Relaxed structures: I4/mmm HfH2(112) on I41/amd HfSiO4(110)

5 cells of HfH2(112) on 3 of HfSiO4(110), with [3-1-1] along [001]; the film is strained by +3.2% and +1.2% in the plane and −2.5% along its normal. The learned potential PET-MAD placed the film on the substrate, for up to three pairs of terminations. DFT then relaxed up to 6 Å on each side of the interface, with the rest of the substrate held and the rest of the film rigid, and the same atoms of each slab alone.

The interface (70 H, 59 Hf, 96 O and 24 Si atoms), relaxed in r2SCAN+rVV10:
249
Lattice="3.2248 5.0152 0 -13.312 5.0152 0 0 0 43.2" pbc="T T F"
O -1.344 1.078 6.797
O -6.438 3.926 6.782
O -0.925 3.926 6.782
O -9.144 6.093 6.797
O -3.632 6.093 6.797
O -8.725 8.941 6.782
Si -1.143 2.507 7.579
Si -8.943 7.522 7.579
Si -3.43 7.522 7.579
Hf -10.558 5.014 7.84
Hf -5.045 5.014 7.84
Hf 0.467 5.013 7.84
O -2.492 2.213 8.531
O -5.32 2.814 8.549
O 0.192 2.814 8.549
O -10.292 7.228 8.531
O -4.78 7.228 8.531
O -7.608 7.83 8.549
O -9.127 4.593 9.235
O -3.614 4.593 9.235
O 1.898 4.593 9.235
O -11.995 5.442 9.225
O -6.482 5.442 9.225
O -0.97 5.442 9.225
Hf -3.9 2.509 10.047
Hf 1.612 2.509 10.047
Hf -6.188 7.524 10.047
Si -0.001 0.001 10.08
Si -7.801 5.016 10.08
Si -2.289 5.016 10.08
O -0.131 1.362 10.936
O -7.664 3.653 10.931
O -2.152 3.653 10.931
O -7.931 6.377 10.936
O -2.419 6.377 10.936
O -9.952 8.668 10.931
O -2.892 1.363 11.524
O -4.907 3.651 11.527
O 0.606 3.651 11.527
O -10.692 6.379 11.524
O -5.179 6.379 11.524
O -7.194 8.666 11.527
Hf -6.656 2.508 12.389
Hf -1.144 2.508 12.389
Si -10.556 5.015 12.389
Si -5.044 5.015 12.389
Si 0.469 5.015 12.389
Hf -8.944 7.523 12.389
O -11.86 4.574 13.247
O -6.348 4.574 13.247
O -0.835 4.574 13.247
O -9.252 5.457 13.247
O -3.74 5.457 13.247
O 1.773 5.457 13.247
O -5.204 2.066 13.85
O 0.308 2.066 13.85
O -2.596 2.949 13.85
O -7.491 7.081 13.85
O -10.396 7.965 13.85
O -4.883 7.965 13.85
Hf 0 0 14.707
Si -3.9 2.508 14.707
Si 1.612 2.508 14.707
Hf -7.8 5.015 14.707
Hf -2.288 5.015 14.707
Si -6.187 7.523 14.707
O -9.551 3.877 15.565
O -4.039 3.877 15.565
O 1.473 3.877 15.565
O -11.56 6.153 15.565
O -6.048 6.153 15.565
O -0.536 6.153 15.565
O -1.004 1.138 16.168
O -6.795 3.877 16.168
O -1.283 3.877 16.168
O -8.804 6.153 16.168
O -3.292 6.153 16.168
O -9.083 8.893 16.168
Si -6.656 2.508 17.026
Si -1.144 2.508 17.026
Hf -10.556 5.015 17.026
Hf -5.044 5.015 17.026
Hf 0.469 5.015 17.026
Si -8.944 7.523 17.026
O -2.448 2.066 17.884
O -5.352 2.949 17.884
O 0.16 2.949 17.884
O -10.248 7.081 17.884
O -4.735 7.081 17.884
O -7.639 7.965 17.884
O -9.104 4.574 18.486
O -3.591 4.574 18.486
O 1.921 4.574 18.486
O -12.008 5.457 18.486
O -6.496 5.457 18.486
O -0.983 5.457 18.486
Si 0 0 19.344
Hf -3.9 2.508 19.344
Hf 1.612 2.508 19.344
Si -7.8 5.015 19.344
Si -2.288 5.015 19.344
Hf -6.187 7.523 19.344
O -0.135 1.367 20.222
O -7.665 3.648 20.222
O -2.134 3.652 20.218
O -7.947 6.382 20.185
O -2.44 6.378 20.218
O -9.941 8.663 20.184
O -2.889 1.376 20.828
O -4.911 3.639 20.827
O 0.654 3.655 20.849
O -10.703 6.385 20.755
O -5.229 6.375 20.847
O -7.186 8.66 20.754
Si -10.558 5.015 21.586
Hf -8.945 7.522 21.637
Hf -1.113 2.533 21.707
Si -5.089 4.995 21.695
Si 0.512 5.035 21.695
Hf -3.462 7.498 21.705
O -11.819 4.557 22.461
O -0.79 4.564 22.548
O -9.296 5.471 22.459
O -3.787 5.467 22.548
O -6.375 4.499 22.563
O 1.797 5.532 22.565
O -7.543 7.01 23.074
O -10.349 8.034 23.073
O -5.233 2.084 23.209
O -2.57 2.933 23.207
O 0.348 2.179 23.299
O -4.925 7.847 23.295
Hf -7.961 4.924 23.889
Hf -2.29 5.016 23.918
Hf -13.162 5.101 23.89
Si -3.901 2.509 24.094
Si -6.338 7.44 24.086
Si -11.551 7.601 24.091
O -9.834 3.885 24.723
O -11.272 6.138 24.721
O -0.574 6.074 24.848
O -3.997 3.957 24.854
O 1.843 3.999 24.937
O -6.414 6.023 24.928
Hf -10.543 5.026 26.468
H -8.894 6.304 26.583
H -9.002 8.771 26.581
H -2.197 3.696 26.708
H -2.384 6.362 26.706
H -2.215 1.159 26.786
H -5.593 3.886 26.788
Hf -3.807 4.935 26.787
Hf -0.759 5.125 26.784
H -12.322 6.119 26.85
H -8.799 3.946 26.858
Hf 2.606 4.882 26.865
Hf -7.17 5.189 26.856
H -5.425 6.211 26.941
H 0.846 3.857 26.95
Hf -8.965 7.529 28.228
Hf 0.999 2.447 28.314
Hf -5.582 2.539 28.302
Hf -2.256 2.5 28.302
H -10.604 6.239 28.271
Hf -5.61 7.608 28.316
H -7.333 8.824 28.27
H -0.634 1.237 28.373
H -3.914 3.741 28.371
H -0.661 3.75 28.38
H -7.214 3.806 28.366
H -3.962 6.301 28.383
H -0.713 6.31 28.373
H -7.293 6.392 28.398
H -10.648 8.663 28.392
H 0.939 3.765 29.948
H -9.006 6.282 29.93
H -5.669 6.281 29.948
H -9.042 8.771 29.934
H -2.31 1.231 29.962
H -8.962 3.817 29.963
H -5.648 3.798 29.966
H -2.36 3.76 29.963
Hf -10.632 5.018 29.972
Hf -7.3 5.05 30.019
Hf -4.005 5.029 30.014
Hf -0.713 5.015 30.011
Hf 2.59 4.996 30.016
H -12.308 6.229 29.965
H -2.371 6.282 29.961
H -0.743 1.281 31.567
Hf -5.716 2.509 31.568
Hf -2.408 2.509 31.568
Hf 0.899 2.509 31.568
H -7.379 3.738 31.567
H -4.072 3.738 31.567
H -0.764 3.738 31.567
H -10.748 6.296 31.567
H -7.441 6.296 31.567
H -4.133 6.296 31.567
H -0.826 6.296 31.567
Hf -9.106 7.524 31.568
Hf -5.798 7.524 31.568
H -10.769 8.753 31.567
H -7.462 8.753 31.567
Hf -10.831 5.014 33.114
Hf -7.524 5.014 33.114
Hf -4.216 5.014 33.114
Hf -0.909 5.014 33.114
Hf 2.399 5.014 33.114
H -2.48 1.265 33.161
H -9.152 3.746 33.163
H -5.845 3.746 33.163
H -2.538 3.746 33.163
H 0.77 3.746 33.163
H -12.484 6.28 33.161
H -9.177 6.28 33.161
H -5.87 6.28 33.161
H -2.562 6.28 33.161
H -9.235 8.762 33.163
H -0.905 1.372 34.651
H -7.529 3.636 34.65
H -4.221 3.636 34.65
H -0.914 3.636 34.65
H -10.909 6.387 34.651
H -7.602 6.387 34.651
H -4.295 6.387 34.651
H -0.987 6.387 34.651
H -10.918 8.652 34.65
H -7.611 8.652 34.65
Hf -5.87 2.504 34.834
Hf -2.563 2.504 34.834
Hf 0.744 2.504 34.834
Hf -9.261 7.519 34.834
Hf -5.953 7.519 34.834
Hf -10.903 5.009 35.989
Hf -7.596 5.009 35.989
Hf -4.288 5.009 35.989
Hf -0.981 5.009 35.989
Hf 2.326 5.009 35.989
H -2.554 1.173 36.42
H 0.754 1.173 36.42
H -9.237 3.831 36.423
H -5.93 3.831 36.423
H -2.622 3.831 36.423
H 0.685 3.831 36.423
H -9.251 6.188 36.42
H -5.944 6.188 36.42
H -2.636 6.188 36.42
H -9.32 8.847 36.423

The strained slab of I4/mmm HfH2(112) alone (70 H and 35 Hf atoms), relaxed in r2SCAN+rVV10:
105
Lattice="3.2248 5.0152 0 -13.312 5.0152 0 0 0 23.04" pbc="T T F"
H -2.153 1.18 6.647
H -8.838 3.85 6.646
H -5.53 3.85 6.646
H -2.223 3.85 6.646
H 1.084 3.85 6.646
H -12.157 6.195 6.648
H -8.85 6.195 6.648
H -5.543 6.195 6.648
H -2.235 6.195 6.647
H -8.92 8.865 6.646
Hf -10.48 5.022 7
Hf -7.173 5.022 7
Hf -3.865 5.022 7
Hf -0.558 5.022 7
Hf 2.749 5.022 7
Hf -5.559 2.515 8.227
Hf -2.251 2.515 8.227
Hf 1.056 2.515 8.227
Hf -8.948 7.53 8.227
Hf -5.641 7.53 8.227
H -0.59 1.335 8.387
H -7.227 3.694 8.389
H -3.919 3.694 8.388
H -0.612 3.694 8.388
H -10.595 6.35 8.387
H -7.288 6.35 8.387
H -3.98 6.35 8.387
H -0.673 6.35 8.387
H -10.617 8.71 8.389
H -7.309 8.71 8.389
H -2.316 1.282 9.92
H -8.983 3.743 9.92
H -5.675 3.743 9.92
H -2.368 3.743 9.92
H 0.939 3.743 9.92
H -12.321 6.297 9.92
H -9.014 6.297 9.92
H -5.706 6.297 9.92
H -2.399 6.297 9.92
H -9.065 8.758 9.92
Hf -10.667 5.022 9.956
Hf -7.359 5.022 9.956
Hf -4.052 5.022 9.956
Hf -0.745 5.022 9.956
Hf 2.563 5.022 9.956
H -0.746 1.284 11.524
Hf -5.718 2.512 11.525
Hf -2.411 2.512 11.525
Hf 0.897 2.512 11.525
H -7.382 3.741 11.524
H -4.074 3.741 11.524
H -0.767 3.741 11.524
H -10.751 6.299 11.524
H -7.443 6.299 11.524
H -4.136 6.299 11.524
H -0.829 6.299 11.524
Hf -9.108 7.527 11.525
Hf -5.801 7.527 11.525
H -10.772 8.756 11.524
H -7.464 8.756 11.524
H -2.482 1.268 13.118
H -9.155 3.749 13.12
H -5.848 3.749 13.12
H -2.54 3.749 13.12
H 0.767 3.749 13.12
Hf -10.833 5.017 13.071
Hf -7.526 5.017 13.071
Hf -4.219 5.017 13.071
Hf -0.911 5.017 13.071
Hf 2.396 5.017 13.071
H -12.487 6.283 13.118
H -9.18 6.283 13.118
H -5.872 6.283 13.118
H -2.565 6.283 13.118
H -9.238 8.764 13.12
H -0.907 1.375 14.608
H -7.531 3.639 14.608
H -4.224 3.639 14.608
H -0.916 3.639 14.608
H -10.912 6.39 14.608
H -7.605 6.39 14.608
H -4.297 6.39 14.608
H -0.99 6.39 14.608
H -10.921 8.655 14.608
H -7.614 8.655 14.608
Hf -5.873 2.507 14.792
Hf -2.566 2.507 14.792
Hf 0.742 2.507 14.792
Hf -9.263 7.522 14.792
Hf -5.956 7.522 14.792
Hf -10.906 5.012 15.947
Hf -7.598 5.012 15.947
Hf -4.291 5.012 15.947
Hf -0.984 5.012 15.947
Hf 2.324 5.012 15.947
H -2.556 1.175 16.377
H 0.751 1.175 16.377
H -9.24 3.834 16.38
H -5.932 3.834 16.38
H -2.625 3.834 16.38
H 0.682 3.834 16.38
H -9.254 6.191 16.377
H -5.946 6.191 16.377
H -2.639 6.191 16.377
H -9.322 8.85 16.38
